Relaxed structures from a DFT study of an O vacancy holding one H in amorphous In-Zn oxide (In:Zn = 1:2)

They can include metastable forms and reference structures, such as a clean host or a free molecule. Learned potentials proposed many of the starting structures, and made any amorphous part.

A periodic cell (HIn24O83Zn48, charge +1), relaxed in r2SCAN:
156
Lattice="12.6061 0 0 0 12.6061 0 0 0 12.6061" pbc="T T T"
O 4.808 4.549 0.035
Zn 4.901 8.232 0.221
O 12.554 8.365 0.326
Zn 4.225 12.526 0.285
In 8.071 9.97 0.409
O 9.572 5.069 0.526
O 10.217 10.277 0.523
Zn 1.239 11.846 0.452
Zn 11.716 6.639 0.579
Zn 8.138 3.822 0.865
O 12.516 4.916 0.876
In 11.877 1.531 0.979
O 4.261 1.799 1.114
O 6.097 9.518 1.062
Zn 2.53 2.706 1.187
Zn 8.754 0.648 1.502
In 8.626 6.769 1.485
O 1.256 1.234 1.657
O 7.549 2.202 1.72
O 1.872 7.122 1.753
O 7.19 5.316 1.895
O 0.776 10.697 1.919
O 7.871 11.501 1.948
In 5.067 5.053 2.03
O 4.828 7.181 2.043
Zn 11.363 10.955 2.025
O 10.649 0.168 2.142
O 10.673 2.771 2.133
Zn 1.419 5.262 2.097
Zn 0.734 8.736 2.094
Zn 5.916 11.176 2.196
O 4.145 11.947 2.179
O 2.947 4.179 2.443
O 10.62 6.754 2.365
In 11.018 4.69 2.556
O 8.198 8.411 2.763
Zn 2.527 11.132 2.822
Zn 4.53 1.174 2.93
Zn 3.188 7.517 3.102
In 6.186 8.345 3.163
Zn 8.727 10.281 3.316
Zn 1.383 1.088 3.601
Zn 10.71 1.486 3.636
O 2.964 9.401 3.628
O 10.696 9.981 3.605
In 7.008 2.583 3.694
O 5.311 3.881 3.718
O 0.208 4.889 3.668
Zn 10.987 8.035 3.746
H 5.92 0.963 3.855
O 5.965 10.311 3.935
O 0.366 8.226 4.005
O 3.184 1.707 4.266
O 8.945 1.678 4.409
O 1.542 11.824 4.484
O 12.405 1.7 4.567
In 3.323 3.944 4.637
O 2.833 6.193 4.557
Zn 0.871 6.46 4.683
O 10.317 4.438 4.891
Zn 4.301 9.689 5.05
O 5.366 7.904 5.086
In 1.353 9.75 5.102
O 8.632 10.759 5.214
Zn 9.045 0.095 5.448
In 12.368 3.704 5.442
Zn 6.423 11.248 5.541
O 7.235 3.308 5.652
O 10.555 7.882 5.686
Zn 9.219 3.134 5.827
Zn 9.674 6.064 5.79
In 10.562 10.098 5.784
Zn 0.083 12.603 5.811
In 3.527 0.606 6.024
O 1.771 3.569 6.105
O 4.439 11.362 6.125
In 3.817 6.899 6.285
O 10.801 12.544 6.317
O 0.183 5.792 6.39
O 7.878 6.489 6.418
O 2.781 8.862 6.361
O 4.33 4.676 6.454
In 6.385 5.05 6.493
O 12.518 10.344 6.53
O 7.432 12.55 6.619
Zn 6.722 8.097 6.732
O 1.667 0.457 6.96
Zn 11.627 7.129 7.195
O 6.527 9.937 7.179
O 4.77 1.683 7.334
In 6.919 1.798 7.332
O 11.9 2.774 7.424
Zn 8.195 10.861 7.388
O 9.03 2.426 7.637
O 5.516 6.853 7.633
Zn 1.175 2.186 7.777
O 10.228 5.804 7.763
Zn 10.582 1.19 7.862
In 1.494 5.052 7.851
O 9.935 10.235 7.875
Zn 4.795 10.453 7.932
O 6.499 3.8 8.223
O 2.705 6.71 8.152
Zn 2.056 8.642 8.189
Zn 8.611 6.557 8.445
In 4.404 3.543 8.46
Zn 10.999 4.167 8.511
O 0.062 8.053 8.554
In 12.029 10.087 8.633
Zn 2.178 12.143 8.615
O 2.361 3.435 8.809
O 8.029 8.251 9.114
O 3.919 9.076 9.097
O 1.445 10.42 9.192
O 4.069 11.772 9.216
O 12.599 4.921 9.439
In 4.522 7.123 9.448
O 7.117 1.277 9.484
O 1.426 1.048 9.553
Zn 9.114 9.671 9.637
O 10.787 0.515 9.732
In 7.92 3.381 9.66
Zn 5.202 0.604 9.783
O 4.519 5.116 9.978
O 9.92 3.72 10.131
Zn 0.013 6.825 10.054
O 7.967 5.651 10.156
O 4.476 2.318 10.34
O 10.943 9.93 10.407
Zn 2.565 2.229 10.485
Zn 12.543 0.855 10.594
In 3.127 10.322 10.637
Zn 7.552 7.58 10.838
Zn 7.594 0.144 11.045
Zn 10.168 2.041 10.982
O 8.305 10.9 11.039
Zn 9.67 5.426 11.2
O 1.626 6.139 11.25
Zn 6.123 5.26 11.261
O 11.09 6.765 11.267
O 5.7 7.258 11.289
In 0.325 4.337 11.486
Zn 3.247 4.963 11.468
In 10.357 11.684 11.489
O 11.963 2.487 11.701
O 7.202 3.535 11.663
O 5.806 0.329 11.82
O 2.725 11.904 11.914
O 2.144 3.377 11.976
Zn 10.846 8.723 11.983
O 3.24 8.809 12.035
O 9.185 0.801 12.114
In 5.526 2.464 12.222
O 12.2 12.434 12.225
Zn 1.788 7.65 12.449
O 8.668 8.03 12.369

A periodic cell (HIn24O83Zn48, charge +1), relaxed in HSE06:
156
Lattice="12.6061 0 0 0 12.6061 0 0 0 12.6061" pbc="T T T"
O 4.798 4.553 0.035
Zn 4.905 8.243 0.208
O 12.562 8.363 0.331
Zn 1.194 11.69 0.343
Zn 4.191 12.534 0.276
In 8.083 9.983 0.403
O 9.559 5.071 0.54
O 10.222 10.293 0.508
Zn 11.701 6.645 0.574
Zn 8.105 3.833 0.875
O 12.526 4.935 0.875
In 11.921 1.523 0.996
O 4.257 1.805 1.091
O 6.117 9.51 1.061
Zn 2.534 2.73 1.184
Zn 8.767 0.645 1.516
In 8.625 6.771 1.493
O 1.263 1.304 1.703
O 7.588 2.21 1.767
O 1.882 7.133 1.761
O 7.171 5.345 1.871
O 0.772 10.686 1.898
O 7.882 11.483 1.949
In 5.069 5.055 2.024
O 4.829 7.18 2.046
Zn 11.35 10.963 2.041
O 10.671 0.185 2.143
O 10.725 2.783 2.131
Zn 1.42 5.282 2.117
Zn 0.739 8.729 2.107
Zn 5.917 11.16 2.198
O 4.147 11.949 2.169
O 10.614 6.744 2.366
O 2.954 4.198 2.45
In 11.037 4.694 2.543
O 8.189 8.375 2.803
Zn 2.509 11.148 2.818
Zn 4.511 1.181 2.913
Zn 3.195 7.524 3.11
In 6.182 8.341 3.15
Zn 8.71 10.252 3.336
Zn 1.383 1.119 3.629
Zn 10.714 1.514 3.631
O 2.952 9.415 3.625
O 10.689 9.969 3.609
In 7.002 2.554 3.714
O 5.311 3.857 3.688
O 0.199 4.905 3.675
Zn 10.988 8.025 3.753
H 5.929 0.951 3.852
O 5.981 10.298 3.936
O 0.366 8.227 4.016
O 3.204 1.701 4.291
O 8.954 1.66 4.423
O 1.489 11.81 4.467
O 12.401 1.721 4.591
In 3.336 3.95 4.63
O 2.836 6.194 4.562
Zn 0.876 6.461 4.703
O 10.325 4.433 4.91
Zn 4.298 9.691 5.035
O 5.349 7.897 5.063
In 1.351 9.751 5.101
O 8.658 10.754 5.233
In 12.368 3.719 5.446
Zn 9.072 0.093 5.485
Zn 6.41 11.261 5.542
O 7.229 3.295 5.654
O 10.555 7.87 5.689
Zn 0.089 0.007 5.804
Zn 9.217 3.121 5.819
Zn 9.671 6.056 5.809
In 10.572 10.073 5.784
In 3.56 0.624 6.046
O 1.773 3.595 6.08
O 4.434 11.372 6.109
In 3.818 6.892 6.277
O 2.776 8.854 6.346
O 4.353 4.669 6.436
O 0.182 5.79 6.407
O 7.867 6.47 6.424
O 10.824 12.543 6.35
In 6.394 5.03 6.499
O 12.513 10.302 6.532
O 7.435 12.546 6.621
Zn 6.697 8.081 6.679
O 1.698 0.459 6.949
Zn 11.621 7.121 7.207
O 6.52 9.919 7.156
O 4.801 1.687 7.34
In 6.944 1.792 7.346
O 11.91 2.795 7.429
Zn 8.199 10.823 7.35
O 9.03 2.424 7.636
O 5.507 6.845 7.613
Zn 1.178 2.185 7.754
O 10.219 5.813 7.785
Zn 10.587 1.204 7.875
In 1.488 5.048 7.851
O 9.944 10.215 7.87
Zn 4.796 10.443 7.918
O 2.71 6.691 8.13
O 6.508 3.8 8.228
Zn 2.054 8.625 8.172
In 4.416 3.546 8.447
Zn 10.998 4.176 8.53
Zn 8.594 6.566 8.458
O 0.064 8.041 8.568
In 12.035 10.063 8.625
Zn 2.168 12.145 8.622
O 2.378 3.435 8.767
O 8.047 8.26 9.145
O 3.917 9.055 9.08
O 1.442 10.413 9.184
O 4.071 11.758 9.203
In 4.533 7.114 9.423
O 1.412 1.055 9.544
O 7.119 1.289 9.489
O 0.005 4.908 9.46
Zn 9.13 9.687 9.643
In 7.904 3.386 9.678
O 10.777 0.54 9.753
Zn 5.197 0.603 9.776
O 4.513 5.118 9.963
O 9.894 3.718 10.141
Zn 0.005 6.811 10.07
O 7.95 5.65 10.173
O 4.465 2.321 10.314
Zn 2.553 2.255 10.449
O 10.961 9.967 10.401
Zn 12.531 0.884 10.593
In 3.139 10.299 10.603
Zn 7.546 7.587 10.855
Zn 10.171 2.054 11.016
O 8.308 10.911 11.048
Zn 7.583 0.157 11.063
Zn 9.655 5.429 11.216
Zn 6.11 5.268 11.261
O 1.62 6.142 11.261
O 11.071 6.784 11.273
O 5.683 7.263 11.266
In 0.334 4.338 11.505
Zn 3.245 4.973 11.456
In 10.35 11.706 11.487
O 11.967 2.498 11.727
O 7.175 3.522 11.668
O 5.78 0.343 11.804
O 2.722 11.853 11.893
O 2.147 3.383 11.958
O 3.241 8.818 12.022
Zn 10.882 8.757 11.975
O 9.175 0.8 12.123
In 5.486 2.472 12.186
O 12.197 12.442 12.217
O 8.643 8.037 12.399
Zn 1.797 7.653 12.459

A periodic cell (HIn24O83Zn48, charge -1), relaxed in r2SCAN:
156
Lattice="12.6061 0 0 0 12.6061 0 0 0 12.6061" pbc="T T T"
O 4.769 4.569 0.155
Zn 4.875 8.303 0.256
Zn 4.276 12.512 0.282
O 12.515 8.292 0.363
In 8.056 10.007 0.406
O 9.605 5.135 0.468
O 10.221 10.28 0.502
Zn 1.253 11.931 0.501
Zn 11.646 6.564 0.562
In 11.869 1.562 0.907
Zn 8.207 3.862 0.861
O 12.529 4.88 0.892
O 4.208 1.781 1.04
O 6.074 9.611 1.085
Zn 2.53 2.716 1.179
Zn 8.807 0.648 1.418
O 7.621 2.195 1.525
In 8.622 6.812 1.458
O 1.23 1.247 1.646
O 7.186 5.366 1.785
O 1.888 7.101 1.785
O 0.798 10.663 1.878
O 4.819 7.258 2.05
Zn 11.395 10.936 1.992
O 7.907 11.522 1.963
O 10.697 0.156 2.057
O 10.685 2.766 2.121
In 5.097 5.128 2.13
Zn 1.43 5.245 2.129
Zn 0.73 8.71 2.101
O 4.149 11.984 2.21
Zn 5.949 11.27 2.292
O 10.588 6.729 2.387
O 2.976 4.155 2.475
In 11.019 4.674 2.605
O 8.175 8.449 2.737
Zn 2.542 11.125 2.813
Zn 4.577 1.24 2.914
Zn 3.19 7.505 3.162
In 6.16 8.436 3.167
Zn 8.733 10.3 3.343
Zn 1.43 1.123 3.604
Zn 10.754 1.412 3.59
In 6.908 2.059 3.582
O 2.98 9.406 3.65
O 10.713 9.977 3.57
O 0.211 4.894 3.697
Zn 10.972 8.03 3.742
O 0.346 8.235 4.009
O 5.964 10.364 4.022
O 5.286 4.515 4.09
O 8.954 1.483 4.29
O 3.191 1.771 4.267
O 1.468 11.808 4.411
O 12.416 1.721 4.543
O 2.758 6.2 4.608
In 3.264 3.99 4.673
Zn 0.817 6.485 4.743
O 10.283 4.416 4.835
O 5.295 7.873 5.045
H 5.404 0.355 5.127
Zn 4.282 9.631 5.139
In 1.376 9.755 5.1
O 8.698 10.696 5.243
Zn 9.05 0.038 5.529
O 7.178 3.048 5.501
In 12.338 3.693 5.464
Zn 9.154 3.038 5.623
Zn 6.151 11.456 5.648
O 10.517 7.851 5.669
Zn 0.167 0.014 5.784
Zn 9.603 6.036 5.764
In 10.634 10.102 5.76
In 3.741 0.605 6.022
In 6.272 4.867 6.029
O 1.73 3.583 6.133
O 7.744 6.366 6.301
O 10.882 12.503 6.264
O 0.12 5.772 6.428
In 3.774 6.841 6.35
O 2.655 8.701 6.362
O 4.125 11.142 6.356
O 12.561 10.315 6.541
O 4.241 4.648 6.586
Zn 6.631 8.034 6.634
O 7.489 12.465 6.741
O 1.795 0.483 6.888
O 6.446 9.888 7.108
Zn 11.547 7.111 7.221
In 6.993 1.779 7.337
Zn 8.173 10.652 7.272
O 9.112 2.365 7.448
O 11.953 2.764 7.443
O 4.824 1.606 7.594
Zn 1.271 2.175 7.748
O 10.126 5.791 7.728
O 5.442 6.921 7.661
Zn 10.639 1.174 7.788
In 1.465 5.02 7.877
O 9.964 10.188 7.851
Zn 4.787 10.355 8.042
O 6.557 3.852 8.059
O 2.656 6.672 8.246
Zn 2.016 8.612 8.209
Zn 8.418 6.503 8.327
In 4.478 3.604 8.51
Zn 10.94 4.153 8.453
Zn 2.276 12.116 8.523
O 0.016 8.045 8.558
In 12.029 10.095 8.626
O 2.405 3.441 8.838
O 8.018 8.259 9.056
O 3.84 9.046 9.178
O 1.437 10.443 9.181
O 4.109 11.744 9.305
O 12.542 4.912 9.434
O 1.505 1.011 9.52
O 7.17 1.381 9.515
In 4.501 7.114 9.486
Zn 9.118 9.668 9.607
O 10.848 0.477 9.655
Zn 5.19 0.696 9.685
In 7.796 3.507 9.673
Zn 0.02 6.816 10.049
O 9.836 3.709 10.057
O 4.553 5.131 10.067
O 7.951 5.707 10.123
O 4.532 2.376 10.415
O 10.947 9.91 10.402
Zn 12.591 0.844 10.529
Zn 2.62 2.208 10.479
In 3.073 10.346 10.678
Zn 10.159 2.012 10.833
Zn 7.545 7.612 10.793
Zn 7.6 0.144 11.001
O 8.311 10.895 11.014
Zn 9.659 5.441 11.124
O 11.082 6.767 11.239
O 1.614 6.122 11.261
O 5.703 7.316 11.334
Zn 6.077 5.341 11.442
In 0.316 4.329 11.473
Zn 3.249 4.925 11.521
In 10.39 11.672 11.459
O 11.935 2.487 11.617
O 7.165 3.66 11.679
O 5.856 0.331 11.83
O 9.236 0.783 12.03
O 2.117 3.356 11.964
Zn 10.838 8.708 11.985
O 2.733 11.923 11.958
O 3.19 8.831 12.088
O 12.235 12.446 12.171
In 5.616 2.448 12.303
O 8.652 8.071 12.342
Zn 1.772 7.618 12.48

A periodic cell (HIn24O83Zn48, charge -1), relaxed in HSE06:
156
Lattice="12.6061 0 0 0 12.6061 0 0 0 12.6061" pbc="T T T"
O 4.752 4.581 0.146
Zn 4.871 8.319 0.249
Zn 4.266 12.519 0.281
O 12.501 8.273 0.381
In 8.064 10.019 0.394
O 9.589 5.146 0.473
O 10.223 10.295 0.489
Zn 1.241 11.914 0.477
Zn 11.604 6.553 0.559
In 11.899 1.563 0.91
Zn 8.174 3.873 0.864
O 12.53 4.894 0.894
O 4.217 1.792 1.037
O 6.094 9.606 1.082
Zn 2.538 2.723 1.175
Zn 8.843 0.627 1.423
In 8.611 6.812 1.469
O 1.244 1.253 1.648
O 7.736 2.203 1.602
O 7.16 5.388 1.752
O 1.899 7.114 1.792
O 0.806 10.661 1.868
Zn 11.394 10.935 1.999
O 7.928 11.498 1.961
O 10.733 0.167 2.053
O 10.767 2.779 2.137
In 5.09 5.136 2.117
Zn 1.426 5.267 2.14
O 4.819 7.262 2.052
Zn 0.735 8.71 2.11
O 4.159 11.982 2.201
Zn 5.96 11.258 2.299
O 10.566 6.711 2.402
O 2.97 4.167 2.473
In 11.034 4.68 2.621
O 8.161 8.407 2.783
Zn 2.547 11.121 2.816
Zn 4.598 1.237 2.915
Zn 3.196 7.506 3.174
In 6.152 8.432 3.163
Zn 8.726 10.266 3.356
Zn 1.444 1.135 3.609
Zn 10.775 1.424 3.585
In 6.957 1.997 3.578
O 10.713 9.965 3.572
O 0.209 4.91 3.709
Zn 10.971 8.021 3.749
O 2.972 9.408 3.657
O 0.345 8.232 4.018
O 5.976 10.35 4.023
O 5.272 4.536 4.072
O 8.989 1.46 4.312
O 3.206 1.779 4.273
O 1.455 11.793 4.407
O 12.434 1.732 4.556
O 2.762 6.202 4.621
In 3.271 3.999 4.663
O 10.294 4.415 4.846
Zn 0.825 6.487 4.767
O 5.285 7.868 5.034
H 5.401 0.373 5.131
Zn 4.279 9.627 5.136
In 1.373 9.749 5.099
O 8.725 10.693 5.252
O 7.185 3.033 5.483
In 12.346 3.702 5.464
Zn 9.084 0.032 5.567
Zn 9.162 3.026 5.614
O 10.51 7.841 5.674
Zn 6.148 11.444 5.657
Zn 0.183 0.027 5.772
Zn 9.591 6.029 5.782
In 10.639 10.08 5.763
In 3.762 0.61 6.023
In 6.279 4.838 5.988
O 1.736 3.613 6.115
O 7.722 6.338 6.304
O 4.14 11.144 6.348
O 10.916 12.489 6.291
O 0.113 5.771 6.445
In 3.777 6.838 6.353
O 2.65 8.696 6.355
O 12.552 10.259 6.541
O 4.271 4.653 6.57
Zn 6.612 8.022 6.612
O 7.489 12.466 6.734
O 1.823 0.49 6.877
O 6.451 9.874 7.117
Zn 11.533 7.105 7.233
In 7.008 1.778 7.331
Zn 8.175 10.647 7.256
O 9.115 2.34 7.429
O 11.961 2.786 7.436
O 4.842 1.615 7.583
Zn 1.282 2.183 7.718
O 10.109 5.794 7.745
O 5.418 6.95 7.667
Zn 10.653 1.179 7.793
In 1.45 5.024 7.882
O 9.969 10.18 7.852
Zn 4.78 10.344 8.039
O 6.57 3.843 8.055
O 2.652 6.658 8.231
Zn 2.01 8.601 8.199
Zn 8.389 6.49 8.345
In 4.489 3.618 8.482
Zn 10.935 4.157 8.467
Zn 2.265 12.126 8.528
O 0.012 8.034 8.573
In 12.029 10.073 8.62
O 2.419 3.453 8.796
O 8.041 8.248 9.087
O 3.817 9.039 9.178
O 1.422 10.449 9.177
O 4.1 11.737 9.299
O 1.484 1.028 9.503
O 7.168 1.382 9.505
O 12.546 4.899 9.456
In 4.493 7.119 9.48
Zn 5.185 0.701 9.649
Zn 9.129 9.671 9.612
O 10.841 0.496 9.667
In 7.77 3.496 9.688
O 4.544 5.138 10.048
O 9.803 3.705 10.056
O 7.912 5.693 10.148
Zn 0 6.803 10.065
Zn 2.599 2.243 10.438
O 4.511 2.382 10.37
O 10.959 9.936 10.399
Zn 12.58 0.861 10.525
In 3.06 10.342 10.664
Zn 10.162 2.019 10.85
Zn 7.534 7.618 10.812
Zn 7.589 0.156 11.014
O 8.312 10.901 11.018
Zn 9.635 5.439 11.133
O 11.053 6.779 11.24
O 1.601 6.127 11.271
O 5.682 7.325 11.318
Zn 6.066 5.346 11.43
In 0.321 4.333 11.494
Zn 3.239 4.942 11.504
In 10.389 11.685 11.455
O 11.934 2.502 11.634
O 7.133 3.629 11.687
O 5.835 0.359 11.812
O 2.117 3.361 11.95
O 9.233 0.774 12.027
Zn 10.863 8.734 11.983
O 2.736 11.899 11.954
O 3.181 8.839 12.075
In 5.54 2.465 12.241
O 12.23 12.459 12.164
O 8.629 8.076 12.373
Zn 1.766 7.626 12.49

A periodic cell (HIn24O83Zn48, charge +1), relaxed in r2SCAN:
156
Lattice="12.6061 0 0 0 12.6061 0 0 0 12.6061" pbc="T T T"
O 4.762 4.545 0.048
Zn 4.894 8.29 0.217
O 12.559 8.358 0.325
Zn 4.219 12.534 0.294
In 8.081 9.979 0.403
Zn 1.219 11.694 0.36
O 10.226 10.274 0.505
O 9.563 5.034 0.556
Zn 11.736 6.627 0.593
Zn 8.118 3.797 0.936
O 12.539 4.903 0.892
In 11.949 1.525 0.961
O 4.275 1.804 1.122
O 6.106 9.56 1.055
Zn 2.566 2.729 1.2
Zn 8.846 0.618 1.425
In 8.628 6.765 1.47
O 1.29 1.307 1.707
O 7.627 2.128 1.697
O 7.122 5.36 1.769
O 1.876 7.097 1.763
O 0.783 10.675 1.904
In 5.033 5.161 1.997
O 4.788 7.265 2.035
Zn 11.369 10.924 2.014
O 7.907 11.504 1.957
O 10.71 0.145 2.095
O 10.728 2.736 2.138
Zn 1.437 5.237 2.125
Zn 0.733 8.714 2.098
Zn 5.939 11.213 2.2
O 4.147 11.959 2.193
O 10.623 6.736 2.355
O 3.031 4.198 2.494
In 11.019 4.664 2.551
O 8.197 8.398 2.763
Zn 2.511 11.164 2.815
Zn 4.584 1.155 2.957
Zn 3.162 7.538 3.134
In 6.184 8.366 3.158
Zn 8.724 10.277 3.335
Zn 1.415 1.143 3.633
Zn 10.762 1.426 3.607
O 2.954 9.428 3.632
O 10.694 9.967 3.597
In 7.014 1.736 3.688
O 0.217 4.868 3.686
Zn 10.975 8.022 3.728
O 5.993 10.33 3.931
O 5.269 4.65 4.047
O 0.356 8.237 4.004
H 5.975 3.998 4.215
O 3.239 1.788 4.289
O 9.001 1.512 4.41
O 1.545 11.849 4.478
O 12.41 1.697 4.597
O 2.765 6.233 4.603
In 3.215 4.026 4.709
Zn 0.799 6.471 4.708
O 10.282 4.425 4.848
Zn 4.305 9.717 5.04
O 5.327 7.929 5.069
In 1.364 9.761 5.1
O 8.658 10.71 5.248
O 7.077 3.216 5.432
In 12.308 3.697 5.471
Zn 6.428 11.263 5.544
Zn 9.131 0.03 5.595
Zn 9.074 3.135 5.657
O 10.547 7.84 5.666
Zn 0.115 0.003 5.819
Zn 9.645 6.038 5.782
In 10.584 10.036 5.783
In 3.559 0.639 6.032
O 1.708 3.563 6.145
O 4.445 11.382 6.114
In 3.79 6.929 6.306
In 6.314 5.019 6.404
O 0.142 5.779 6.413
O 7.834 6.44 6.382
O 2.786 8.892 6.381
O 10.874 12.511 6.398
O 12.529 10.299 6.528
O 4.238 4.66 6.554
Zn 6.697 8.067 6.68
O 7.446 12.512 6.654
O 1.696 0.472 6.959
O 6.502 9.903 7.148
Zn 11.59 7.12 7.219
In 6.921 1.793 7.303
O 4.778 1.657 7.404
Zn 8.187 10.761 7.384
O 9.005 2.427 7.487
O 11.894 2.783 7.456
O 5.498 6.842 7.611
Zn 1.176 2.192 7.796
O 10.183 5.804 7.756
Zn 10.572 1.241 7.852
In 1.477 5.059 7.875
O 9.943 10.174 7.87
Zn 4.785 10.444 7.914
O 6.51 3.803 8.153
O 2.683 6.725 8.175
Zn 2.041 8.648 8.201
Zn 8.547 6.535 8.428
In 4.403 3.553 8.484
Zn 10.969 4.182 8.51
O 0.04 8.047 8.564
In 12.028 10.088 8.628
Zn 2.188 12.14 8.604
O 2.35 3.451 8.845
O 8.006 8.243 9.106
O 3.93 9.07 9.097
O 1.446 10.419 9.19
O 4.077 11.767 9.202
O 12.569 4.928 9.449
In 4.535 7.12 9.443
O 7.124 1.31 9.478
O 1.445 1.042 9.554
Zn 9.119 9.639 9.642
O 10.788 0.515 9.707
Zn 5.194 0.627 9.743
In 7.855 3.412 9.674
O 4.54 5.123 9.993
O 9.87 3.704 10.105
Zn 12.6 6.829 10.067
O 7.95 5.655 10.17
O 4.478 2.329 10.352
O 10.948 9.908 10.405
Zn 2.565 2.227 10.503
Zn 12.535 0.866 10.559
In 3.151 10.325 10.621
Zn 7.543 7.584 10.84
Zn 7.58 0.129 11.018
Zn 10.157 2.037 10.958
O 8.306 10.887 11.023
Zn 9.65 5.396 11.222
O 1.616 6.14 11.248
Zn 6.111 5.283 11.331
O 11.08 6.733 11.294
O 5.689 7.276 11.305
Zn 3.232 4.96 11.447
In 0.319 4.336 11.488
In 10.371 11.674 11.459
O 11.951 2.487 11.682
O 7.183 3.556 11.689
O 5.796 0.319 11.799
O 2.735 11.899 11.903
O 2.136 3.379 11.99
Zn 10.838 8.701 11.986
O 3.22 8.838 12.049
O 9.192 0.772 12.06
In 5.535 2.45 12.229
O 12.226 12.424 12.189
O 8.674 8.034 12.362
Zn 1.799 7.639 12.456

A periodic cell (HIn24O83Zn48, charge +1), relaxed in HSE06:
156
Lattice="12.6061 0 0 0 12.6061 0 0 0 12.6061" pbc="T T T"
O 4.744 4.553 0.051
Zn 4.895 8.303 0.206
O 12.558 8.35 0.331
Zn 1.179 11.568 0.268
Zn 4.188 12.538 0.286
In 8.09 9.991 0.395
O 10.229 10.291 0.492
O 9.547 5.039 0.569
Zn 11.711 6.626 0.588
O 12.543 4.918 0.891
In 11.981 1.519 0.972
Zn 8.088 3.805 0.951
O 6.125 9.554 1.05
O 4.271 1.806 1.109
Zn 2.573 2.754 1.198
Zn 8.86 0.612 1.436
In 8.623 6.765 1.482
O 7.673 2.134 1.748
O 1.288 1.381 1.751
O 7.103 5.383 1.753
O 1.886 7.111 1.769
O 0.782 10.663 1.878
In 5.028 5.17 1.992
O 4.79 7.268 2.037
Zn 11.362 10.931 2.025
O 7.92 11.483 1.957
O 10.734 0.161 2.094
O 10.772 2.75 2.134
Zn 1.432 5.259 2.142
Zn 0.735 8.708 2.109
Zn 5.941 11.197 2.202
O 4.147 11.955 2.182
O 10.613 6.725 2.36
O 3.029 4.219 2.498
In 11.034 4.668 2.548
O 8.185 8.361 2.803
Zn 2.494 11.172 2.809
Zn 4.582 1.15 2.948
Zn 3.168 7.546 3.144
In 6.179 8.362 3.149
Zn 8.714 10.248 3.35
Zn 10.767 1.451 3.6
O 2.943 9.439 3.633
O 10.691 9.957 3.598
Zn 1.417 1.173 3.661
In 7.027 1.729 3.702
O 0.206 4.887 3.693
Zn 10.975 8.013 3.735
O 6.004 10.315 3.933
O 5.261 4.613 4.015
O 0.356 8.235 4.015
H 5.978 3.99 4.222
O 3.256 1.783 4.31
O 9.009 1.49 4.415
O 1.49 11.831 4.457
O 12.405 1.72 4.616
O 2.771 6.232 4.611
In 3.227 4.031 4.704
Zn 0.808 6.471 4.728
O 10.291 4.423 4.861
O 5.313 7.919 5.049
Zn 4.301 9.717 5.029
In 1.36 9.76 5.099
O 8.684 10.709 5.262
O 7.083 3.224 5.427
In 12.311 3.712 5.474
Zn 6.414 11.276 5.544
Zn 9.153 0.031 5.625
Zn 9.079 3.121 5.641
O 10.545 7.833 5.671
Zn 0.124 0.017 5.808
Zn 9.643 6.033 5.801
In 10.594 10.019 5.783
In 3.599 0.661 6.051
O 1.712 3.591 6.122
O 4.44 11.392 6.101
In 3.793 6.922 6.301
In 6.331 5 6.415
O 0.141 5.778 6.43
O 7.826 6.426 6.392
O 2.78 8.881 6.366
O 10.9 12.5 6.418
O 4.27 4.651 6.538
O 12.524 10.247 6.533
Zn 6.675 8.054 6.638
O 7.449 12.51 6.653
O 1.731 0.477 6.943
O 6.496 9.889 7.128
Zn 11.584 7.116 7.23
In 6.953 1.789 7.32
Zn 8.19 10.731 7.348
O 4.814 1.665 7.409
O 9.016 2.4 7.46
O 11.905 2.803 7.457
O 5.489 6.838 7.598
Zn 1.184 2.193 7.769
O 10.176 5.81 7.777
Zn 10.589 1.244 7.856
In 1.468 5.058 7.878
O 9.95 10.162 7.867
Zn 4.788 10.437 7.903
O 6.527 3.8 8.161
O 2.688 6.707 8.155
Zn 2.039 8.633 8.185
Zn 8.535 6.54 8.444
In 4.417 3.562 8.469
Zn 10.967 4.186 8.527
O 0.042 8.033 8.58
In 12.031 10.062 8.622
Zn 2.18 12.143 8.605
O 2.368 3.454 8.802
O 8.025 8.248 9.136
O 3.927 9.053 9.081
O 1.442 10.415 9.179
O 4.079 11.758 9.191
In 4.544 7.115 9.423
O 1.431 1.05 9.539
O 7.13 1.325 9.487
O 12.579 4.911 9.471
Zn 9.131 9.657 9.645
O 10.784 0.534 9.722
Zn 5.191 0.629 9.737
In 7.828 3.419 9.71
O 4.534 5.128 9.979
O 9.839 3.699 10.109
Zn 12.59 6.812 10.085
O 7.931 5.653 10.191
O 4.468 2.336 10.326
O 10.963 9.941 10.401
Zn 2.554 2.253 10.463
Zn 12.531 0.884 10.561
In 3.158 10.306 10.589
Zn 7.54 7.59 10.858
Zn 7.571 0.143 11.039
Zn 10.164 2.043 10.976
O 8.308 10.898 11.031
Zn 9.635 5.395 11.238
Zn 6.092 5.294 11.339
O 1.606 6.141 11.26
O 11.057 6.748 11.297
O 5.675 7.284 11.283
Zn 3.225 4.97 11.434
In 0.326 4.334 11.509
In 10.366 11.692 11.457
O 11.955 2.493 11.703
O 7.147 3.547 11.705
O 5.77 0.336 11.785
O 2.731 11.847 11.888
O 2.139 3.381 11.97
Zn 10.86 8.728 11.98
O 3.219 8.837 12.026
O 9.187 0.771 12.067
In 5.486 2.46 12.199
O 12.225 12.428 12.182
O 8.655 8.041 12.393
Zn 1.801 7.643 12.464
